Relaxed structures: MgAg2InF7

In MgAg2InF7, one In atom in 4 was replaced by Hg or Tl. All runs used one cell of 44 atoms, in which the atoms and the lattice relaxed.

MgAg2InF7 (Imma), relaxed in r2SCAN+D3(BJ):
{"group": "Imma", "cell": {"a": 7.45, "b": 10.542, "c": 7.754}, "sites": [["Ag", "4a", 0, 0, 0], ["Ag", "4d", 0.25, 0.25, 0.75], ["F", "4e", 0, 0.25, 0.1846], ["F", "8h", 0, 0.1016, 0.7318], ["F", "16j", 0.2078, 0.1193, 0.4297], ["In", "4b", 0, 0, 0.5], ["Mg", "4c", 0.25, 0.25, 0.25]]}

MgAg2InF7 (Imma), relaxed in r2SCANh:
{"group": "Imma", "cell": {"a": 7.453, "b": 10.562, "c": 7.798}, "sites": [["Ag", "4a", 0, 0, 0], ["Ag", "4d", 0.25, 0.25, 0.75], ["F", "4e", 0, 0.25, 0.1846], ["F", "8h", 0, 0.1008, 0.7304], ["F", "16j", 0.2067, 0.119, 0.4286], ["In", "4b", 0, 0, 0.5], ["Mg", "4c", 0.25, 0.25, 0.25]]}

Hg substituting for In in MgAg2InF7 (Imma), 1 in 4, spin-polarized, relaxed in r2SCAN:
{"group": "P2/m", "cell": {"a": 7.745, "b": 7.476, "c": 10.623, "beta": 90.94}, "sites": [["Ag", "1a", 0, 0, 0], ["Ag", "1c", 0, 0, 0.5], ["Ag", "1e", 0.5, 0.5, 0], ["Ag", "1h", 0.5, 0.5, 0.5], ["Ag", "4o", 0.2677, 0.2506, 0.2525], ["F", "2m", 0.2021, 0, 0.7653], ["F", "2m", 0.2259, 0, 0.1147], ["F", "2m", 0.2636, 0, 0.4015], ["F", "2n", 0.2232, 0.5, 0.1117], ["F", "2n", 0.2318, 0.5, 0.4019], ["F", "2n", 0.3102, 0.5, 0.7325], ["F", "4o", 0.0658, 0.2883, 0.6208], ["F", "4o", 0.0909, 0.291, 0.8906], ["F", "4o", 0.427, 0.2054, 0.6169], ["F", "4o", 0.4569, 0.2354, 0.8716], ["Hg", "1d", 0.5, 0, 0], ["In", "1b", 0, 0.5, 0], ["In", "1f", 0, 0.5, 0.5], ["In", "1g", 0.5, 0, 0.5], ["Mg", "4o", 0.2553, 0.2514, 0.7511]]}

Hg substituting for In in MgAg2InF7 (Imma), 1 in 4, spin-polarized, relaxed in PBEsol:
{"group": "P2/m", "cell": {"a": 7.748, "b": 7.462, "c": 10.636, "beta": 91.18}, "sites": [["Ag", "1a", 0, 0, 0], ["Ag", "1c", 0, 0, 0.5], ["Ag", "1e", 0.5, 0.5, 0], ["Ag", "1h", 0.5, 0.5, 0.5], ["Ag", "4o", 0.2672, 0.2498, 0.2521], ["F", "2m", 0.2064, 0, 0.7648], ["F", "2m", 0.2281, 0, 0.1163], ["F", "2m", 0.2608, 0, 0.4019], ["F", "2n", 0.2236, 0.5, 0.1142], ["F", "2n", 0.2326, 0.5, 0.4009], ["F", "2n", 0.3121, 0.5, 0.7295], ["F", "4o", 0.0664, 0.2866, 0.6198], ["F", "4o", 0.0923, 0.2921, 0.8903], ["F", "4o", 0.4317, 0.2063, 0.6179], ["F", "4o", 0.4596, 0.2385, 0.8733], ["Hg", "1d", 0.5, 0, 0], ["In", "1b", 0, 0.5, 0], ["In", "1f", 0, 0.5, 0.5], ["In", "1g", 0.5, 0, 0.5], ["Mg", "4o", 0.2569, 0.2518, 0.7513]]}

Hg substituting for In in MgAg2InF7 (Imma), 1 in 4, spin-polarized, relaxed in r2SCAN+D3(BJ):
{"group": "P2/m", "cell": {"a": 7.689, "b": 7.464, "c": 10.579, "beta": 91.11}, "sites": [["Ag", "1a", 0, 0, 0], ["Ag", "1c", 0, 0, 0.5], ["Ag", "1e", 0.5, 0.5, 0], ["Ag", "1h", 0.5, 0.5, 0.5], ["Ag", "4o", 0.2659, 0.2507, 0.2527], ["F", "2m", 0.2017, 0, 0.7658], ["F", "2m", 0.2274, 0, 0.1151], ["F", "2m", 0.2627, 0, 0.4004], ["F", "2n", 0.2243, 0.5, 0.1125], ["F", "2n", 0.2325, 0.5, 0.4018], ["F", "2n", 0.3094, 0.5, 0.7315], ["F", "4o", 0.0637, 0.2876, 0.6215], ["F", "4o", 0.0906, 0.2907, 0.8905], ["F", "4o", 0.4261, 0.2057, 0.6165], ["F", "4o", 0.458, 0.2363, 0.8714], ["Hg", "1d", 0.5, 0, 0], ["In", "1b", 0, 0.5, 0], ["In", "1f", 0, 0.5, 0.5], ["In", "1g", 0.5, 0, 0.5], ["Mg", "4o", 0.2552, 0.2514, 0.7512]]}

Hg substituting for In in MgAg2InF7 (Imma), 1 in 4, spin-polarized, relaxed in r2SCANh:
{"group": "P2/m", "cell": {"a": 7.76, "b": 7.459, "c": 10.599, "beta": 90.64}, "sites": [["Ag", "1a", 0, 0, 0], ["Ag", "1c", 0, 0, 0.5], ["Ag", "1e", 0.5, 0.5, 0], ["Ag", "1h", 0.5, 0.5, 0.5], ["Ag", "4o", 0.2713, 0.2526, 0.2536], ["F", "2m", 0.1956, 0, 0.7678], ["F", "2m", 0.2164, 0, 0.1097], ["F", "2m", 0.2689, 0, 0.3983], ["F", "2n", 0.2204, 0.5, 0.1109], ["F", "2n", 0.2316, 0.5, 0.4039], ["F", "2n", 0.3059, 0.5, 0.7412], ["F", "4o", 0.0647, 0.2906, 0.6226], ["F", "4o", 0.0907, 0.2853, 0.8945], ["F", "4o", 0.4202, 0.2051, 0.615], ["F", "4o", 0.4567, 0.2285, 0.8687], ["Hg", "1d", 0.5, 0, 0], ["In", "1b", 0, 0.5, 0], ["In", "1f", 0, 0.5, 0.5], ["In", "1g", 0.5, 0, 0.5], ["Mg", "4o", 0.2533, 0.2503, 0.7516]]}

Tl substituting for In in MgAg2InF7 (Imma), 1 in 4, relaxed in r2SCAN:
{"group": "P2/m", "cell": {"a": 7.811, "b": 7.492, "c": 10.614, "beta": 90.22}, "sites": [["Ag", "1a", 0, 0, 0], ["Ag", "1c", 0, 0, 0.5], ["Ag", "1e", 0.5, 0.5, 0], ["Ag", "1h", 0.5, 0.5, 0.5], ["Ag", "4o", 0.2584, 0.2528, 0.2524], ["F", "2m", 0.1939, 0, 0.758], ["F", "2m", 0.2611, 0, 0.1064], ["F", "2m", 0.2689, 0, 0.3987], ["F", "2n", 0.2283, 0.5, 0.1049], ["F", "2n", 0.2311, 0.5, 0.4016], ["F", "2n", 0.313, 0.5, 0.7398], ["F", "4o", 0.0667, 0.2907, 0.6198], ["F", "4o", 0.08, 0.2943, 0.884], ["F", "4o", 0.4258, 0.206, 0.6172], ["F", "4o", 0.4403, 0.2209, 0.8752], ["In", "1b", 0, 0.5, 0], ["In", "1f", 0, 0.5, 0.5], ["In", "1g", 0.5, 0, 0.5], ["Mg", "4o", 0.2498, 0.2513, 0.7487], ["Tl", "1d", 0.5, 0, 0]]}

Tl substituting for In in MgAg2InF7 (Imma), 1 in 4, relaxed in PBEsol:
{"group": "P2/m", "cell": {"a": 7.82, "b": 7.477, "c": 10.632, "beta": 90.29}, "sites": [["Ag", "1a", 0, 0, 0], ["Ag", "1c", 0, 0, 0.5], ["Ag", "1e", 0.5, 0.5, 0], ["Ag", "1h", 0.5, 0.5, 0.5], ["Ag", "4o", 0.2663, 0.2535, 0.2525], ["F", "2m", 0.1972, 0, 0.7594], ["F", "2m", 0.2596, 0, 0.1058], ["F", "2m", 0.2677, 0, 0.3984], ["F", "2n", 0.2287, 0.5, 0.1066], ["F", "2n", 0.2322, 0.5, 0.4014], ["F", "2n", 0.313, 0.5, 0.7384], ["F", "4o", 0.0663, 0.2891, 0.6192], ["F", "4o", 0.0816, 0.2932, 0.8854], ["F", "4o", 0.4282, 0.2072, 0.6175], ["F", "4o", 0.4435, 0.2237, 0.8751], ["In", "1b", 0, 0.5, 0], ["In", "1f", 0, 0.5, 0.5], ["In", "1g", 0.5, 0, 0.5], ["Mg", "4o", 0.25, 0.2516, 0.7487], ["Tl", "1d", 0.5, 0, 0]]}

Tl substituting for In in MgAg2InF7 (Imma), 1 in 4, relaxed in r2SCAN+D3(BJ):
{"group": "P2/m", "cell": {"a": 7.758, "b": 7.477, "c": 10.572, "beta": 90.31}, "sites": [["Ag", "1a", 0, 0, 0], ["Ag", "1c", 0, 0, 0.5], ["Ag", "1e", 0.5, 0.5, 0], ["Ag", "1h", 0.5, 0.5, 0.5], ["Ag", "4o", 0.2558, 0.2525, 0.2523], ["F", "2m", 0.1934, 0, 0.7585], ["F", "2m", 0.2605, 0, 0.107], ["F", "2m", 0.268, 0, 0.3979], ["F", "2n", 0.2291, 0.5, 0.1054], ["F", "2n", 0.2316, 0.5, 0.4012], ["F", "2n", 0.3125, 0.5, 0.7395], ["F", "4o", 0.0652, 0.29, 0.6202], ["F", "4o", 0.0793, 0.2938, 0.8838], ["F", "4o", 0.4255, 0.2064, 0.617], ["F", "4o", 0.4412, 0.2215, 0.875], ["In", "1b", 0, 0.5, 0], ["In", "1f", 0, 0.5, 0.5], ["In", "1g", 0.5, 0, 0.5], ["Mg", "4o", 0.2499, 0.2512, 0.7487], ["Tl", "1d", 0.5, 0, 0]]}

Tl substituting for In in MgAg2InF7 (Imma), 1 in 4, relaxed in r2SCANh:
{"group": "P2/m", "cell": {"a": 7.807, "b": 7.477, "c": 10.594, "beta": 90.15}, "sites": [["Ag", "1a", 0, 0, 0], ["Ag", "1c", 0, 0, 0.5], ["Ag", "1e", 0.5, 0.5, 0], ["Ag", "1h", 0.5, 0.5, 0.5], ["Ag", "4o", 0.2582, 0.2528, 0.2523], ["F", "2m", 0.1932, 0, 0.7571], ["F", "2m", 0.2621, 0, 0.1061], ["F", "2m", 0.2696, 0, 0.3994], ["F", "2n", 0.2277, 0.5, 0.1041], ["F", "2n", 0.2305, 0.5, 0.4017], ["F", "2n", 0.3136, 0.5, 0.7405], ["F", "4o", 0.0678, 0.2916, 0.6196], ["F", "4o", 0.0798, 0.2949, 0.8838], ["F", "4o", 0.426, 0.2056, 0.6173], ["F", "4o", 0.4386, 0.2194, 0.8757], ["In", "1b", 0, 0.5, 0], ["In", "1f", 0, 0.5, 0.5], ["In", "1g", 0.5, 0, 0.5], ["Mg", "4o", 0.2498, 0.2513, 0.7486], ["Tl", "1d", 0.5, 0, 0]]}
